Relaxed surfaces of K2SnPbCl4Br2 (P21/m)

Miller indices refer to the conventional cell with roughly a = 8.0 Å, b = 4.4 Å, c = 16.5 Å, beta = 89.7°. A slab's termination, or an adsorbate's site, needn't be the most stable one. Unless it was free, the lattice is the bulk crystal's, which may come from another functional.

A (001) slab (4 Br, 8 Cl, 4 K, 2 Pb and 2 Sn atoms), relaxed in r2SCAN+rVV10:
20
Lattice="4.3403 0 0 0 8.0287 0 0 0 34.1071" pbc="T T F"
Cl 3.255 7.763 9.306
Pb 1.085 5.948 9.717
Br 3.255 4.016 10.566
K 3.255 1.094 12.075
Cl 1.085 6.827 12.238
Cl 1.085 2.718 13.612
K 3.255 5.075 13.738
Br 3.255 0.124 15.357
Cl 1.085 5.065 16.12
Sn 1.085 1.992 16.218
Sn 3.255 6.057 17.889
Cl 3.255 2.984 17.987
Br 1.085 7.924 18.75
K 1.085 2.973 20.369
Cl 3.255 5.33 20.495
Cl 3.255 1.222 21.869
K 1.085 6.955 22.032
Br 1.085 4.032 23.541
Pb 3.255 2.101 24.39
Cl 1.085 0.285 24.801

A (10-1) slab (8 Br, 16 Cl, 8 K, 4 Pb and 4 Sn atoms), relaxed in r2SCAN+rVV10 with the first 20 atoms held:
40
Lattice="4.3403 0 0 0 18.4786 0 0 0 30.683" pbc="T T F"
Br 1.085 18.292 12.424
Br 3.255 8.951 12.564
Cl 1.085 12.361 12.638
K 1.085 3.229 12.961
Pb 1.085 15.13 13.15
Sn 1.085 7.384 13.884
Cl 3.255 5.362 14.003
K 3.255 11.49 14.797
Cl 3.255 16.297 14.82
Cl 3.255 2.051 15.007
Cl 1.085 9.433 15.676
Cl 1.085 13.667 15.863
K 1.085 18.474 15.886
Cl 1.085 6.123 16.68
Sn 3.255 4.1 16.799
Pb 3.255 14.833 17.533
K 3.255 8.256 17.722
Cl 3.255 17.602 18.045
Br 1.085 2.533 18.119
Br 3.255 11.672 18.259
Cl 3.255 5.747 7.807
Cl 1.085 0.529 8.483
K 1.085 3.675 8.646
Cl 1.085 9.645 9.277
Sn 3.255 7.606 9.631
Pb 3.255 18.433 10.259
K 3.255 11.618 10.518
Cl 3.255 2.652 10.73
Br 1.085 6.06 10.958
Br 3.255 15.098 11.006
Br 3.255 5.425 19.725
Br 1.085 14.865 19.677
Cl 1.085 8.833 19.953
K 1.085 18.345 20.165
Pb 1.085 11.53 20.424
Sn 1.085 3.878 21.052
Cl 3.255 1.84 21.406
K 3.255 7.81 22.037
Cl 3.255 10.956 22.2
Cl 1.085 5.738 22.876
